Relaxed surfaces of PrCuGe (P63/mmc)

Miller indices refer to the conventional cell with roughly a = 4.3 Å, c = 8.0 Å. A slab's termination, or an adsorbate's site, needn't be the most stable one. Unless it was free, the lattice is the bulk crystal's, which may come from another functional.

A (10-12) slab (8 Cu, 8 Ge and 8 Pr atoms), relaxed in RPBE with the first 12 atoms held:
24
Lattice="4.3502 0 0 0 11.0493 0 0 0 24.7452" pbc="T T F"
Ge 0 1.008 10.536
Cu 2.175 6.533 10.536
Pr 2.175 3.342 10.995
Pr 0 8.867 10.995
Cu 2.175 0.152 11.454
Ge 0 5.676 11.454
Cu 0 3.963 13.291
Ge 2.175 9.488 13.291
Pr 0 0.773 13.75
Pr 2.175 6.298 13.75
Ge 2.175 3.107 14.21
Cu 0 8.632 14.21
Ge 2.175 3.633 7.925
Cu 0 8.952 7.96
Pr 0 5.758 8.235
Pr 2.175 0.402 8.384
Cu 0 2.68 8.638
Ge 2.175 8.279 8.675
Cu 2.175 1.435 16.107
Ge 0 6.885 16.07
Pr 0 3.713 16.361
Pr 2.175 9.406 16.51
Ge 0 0.482 16.82
Cu 2.175 6.212 16.785

A (10-12) slab (8 Cu, 8 Ge and 8 Pr atoms), relaxed in RPBE with the first 12 atoms held:
24
Lattice="4.3502 0 0 0 11.0493 0 0 0 24.7452" pbc="T T F"
Ge 2.175 3.633 6.675
Cu 0 8.952 6.71
Pr 0 5.758 6.985
Pr 2.175 0.402 7.134
Cu 0 2.68 7.388
Ge 2.175 8.279 7.425
Ge 0 1.008 9.286
Cu 2.175 6.533 9.286
Pr 2.175 3.342 9.745
Pr 0 8.867 9.745
Cu 2.175 0.152 10.204
Ge 0 5.676 10.204
Cu 0 4.077 12.063
Ge 2.175 9.537 12.064
Pr 0 0.86 12.443
Pr 2.175 6.442 12.484
Ge 2.175 3.236 12.978
Cu 0 8.84 13.153
Cu 2.175 1.514 14.83
Ge 0 6.951 14.847
Pr 0 3.795 15.109
Pr 2.175 9.481 15.32
Ge 0 0.542 15.518
Cu 2.175 6.294 15.554

A (10-12) slab with H added as an adsorbate (16 Cu, 16 Ge, 1 H and 16 Pr atoms), relaxed in RPBE with the first 24 atoms held:
49
Lattice="8.7005 0 0 0 11.0493 0 0 0 24.7452" pbc="T T F"
Ge 2.175 3.633 6.675
Ge 6.525 3.633 6.675
Cu 0 8.952 6.71
Cu 4.35 8.952 6.71
Pr 0 5.758 6.985
Pr 4.35 5.758 6.985
Pr 2.175 0.402 7.134
Pr 6.525 0.402 7.134
Cu 0 2.68 7.388
Cu 4.35 2.68 7.388
Ge 2.175 8.279 7.425
Ge 6.525 8.279 7.425
Ge 0 1.008 9.286
Ge 4.35 1.008 9.286
Cu 2.175 6.533 9.286
Cu 6.525 6.533 9.286
Pr 2.175 3.342 9.745
Pr 6.525 3.342 9.745
Pr 0 8.867 9.745
Pr 4.35 8.867 9.745
Cu 2.175 0.152 10.204
Cu 6.525 0.152 10.204
Ge 0 5.676 10.204
Ge 4.35 5.676 10.204
Ge 2.175 9.524 12.048
Ge 6.525 9.52 12.039
Cu 4.357 4.077 12.077
Cu 8.693 4.077 12.077
Pr 4.361 0.867 12.442
Pr 8.69 0.867 12.442
Pr 6.525 6.428 12.494
Pr 2.175 6.455 12.485
Ge 2.175 3.204 12.94
Ge 6.525 3.235 13.015
Cu 4.357 8.843 13.145
Cu 8.694 8.843 13.145
Cu 2.175 1.43 14.779
Cu 6.525 1.496 14.838
Ge 0.039 6.946 14.825
Ge 4.311 6.946 14.825
Pr 0.101 3.782 15.162
Pr 4.249 3.782 15.162
Pr 2.175 9.373 15.322
Pr 6.525 9.431 15.303
Ge 0.001 0.483 15.498
Ge 4.349 0.483 15.498
Cu 6.525 6.273 15.51
Cu 2.175 6.102 15.667
H 2.175 4.565 16.295

A (10-12) slab with H added as an adsorbate (16 Cu, 16 Ge, 1 H and 16 Pr atoms), relaxed in RPBE with the first 24 atoms held:
49
Lattice="8.7005 0 0 0 11.0493 0 0 0 24.7452" pbc="T T F"
Ge 2.175 3.633 6.675
Ge 6.525 3.633 6.675
Cu 0 8.952 6.71
Cu 4.35 8.952 6.71
Pr 0 5.758 6.985
Pr 4.35 5.758 6.985
Pr 2.175 0.402 7.134
Pr 6.525 0.402 7.134
Cu 0 2.68 7.388
Cu 4.35 2.68 7.388
Ge 2.175 8.279 7.425
Ge 6.525 8.279 7.425
Ge 0 1.008 9.286
Ge 4.35 1.008 9.286
Cu 2.175 6.533 9.286
Cu 6.525 6.533 9.286
Pr 2.175 3.342 9.745
Pr 6.525 3.342 9.745
Pr 0 8.867 9.745
Pr 4.35 8.867 9.745
Cu 2.175 0.152 10.204
Cu 6.525 0.152 10.204
Ge 0 5.676 10.204
Ge 4.35 5.676 10.204
Ge 6.525 9.509 12.029
Cu 4.357 4.073 12.067
Cu 8.694 4.073 12.067
Ge 2.175 9.519 12.052
Pr 0.02 0.871 12.467
Pr 4.33 0.871 12.467
Pr 2.175 6.438 12.474
Pr 6.525 6.442 12.476
Ge 2.175 3.166 12.893
Ge 6.525 3.235 13.002
Cu 4.356 8.871 13.162
Cu 8.695 8.871 13.162
Cu 6.525 1.538 14.849
Ge 0.001 6.946 14.821
Ge 4.349 6.946 14.821
Cu 2.175 1.628 15.061
Pr 0.081 3.8 15.137
Pr 4.27 3.8 15.137
Pr 2.175 9.509 15.298
Pr 6.525 9.469 15.321
Ge 4.381 0.503 15.496
Ge 8.67 0.503 15.496
Cu 6.525 6.302 15.56
Cu 2.175 6.367 15.58
H 2.175 3.028 16.047

A (10-12) slab with S added as an adsorbate (16 Cu, 16 Ge, 16 Pr and 1 S atoms), relaxed in RPBE with the first 24 atoms held:
49
Lattice="8.7005 0 0 0 11.0493 0 0 0 24.7452" pbc="T T F"
Ge 2.175 3.633 6.675
Ge 6.525 3.633 6.675
Cu 0 8.952 6.71
Cu 4.35 8.952 6.71
Pr 0 5.758 6.985
Pr 4.35 5.758 6.985
Pr 2.175 0.402 7.134
Pr 6.525 0.402 7.134
Cu 0 2.68 7.388
Cu 4.35 2.68 7.388
Ge 2.175 8.279 7.425
Ge 6.525 8.279 7.425
Ge 0 1.008 9.286
Ge 4.35 1.008 9.286
Cu 2.175 6.533 9.286
Cu 6.525 6.533 9.286
Pr 2.175 3.342 9.745
Pr 6.525 3.342 9.745
Pr 0 8.867 9.745
Pr 4.35 8.867 9.745
Cu 2.175 0.152 10.204
Cu 6.525 0.152 10.204
Ge 0 5.676 10.204
Ge 4.35 5.676 10.204
Ge 2.175 9.49 12.01
Ge 6.525 9.501 12.034
Cu 0.003 4.101 12.112
Cu 4.348 4.101 12.112
Pr 0.001 0.885 12.429
Pr 4.35 0.885 12.429
Pr 2.175 6.418 12.475
Pr 6.525 6.441 12.512
Ge 6.525 3.177 12.935
Ge 2.175 3.197 12.99
Cu 0.009 8.897 13.155
Cu 4.341 8.896 13.155
Cu 2.175 1.425 14.792
Cu 6.525 1.391 14.776
Ge 4.388 6.943 14.777
Ge 8.663 6.942 14.777
Pr 4.457 3.759 15.265
Pr 8.594 3.759 15.265
Pr 6.525 9.333 15.328
Pr 2.175 9.363 15.315
Ge 0.009 0.39 15.442
Ge 4.341 0.39 15.442
Cu 2.175 6.229 15.466
Cu 6.525 6.168 15.753
S 6.525 4.254 16.997
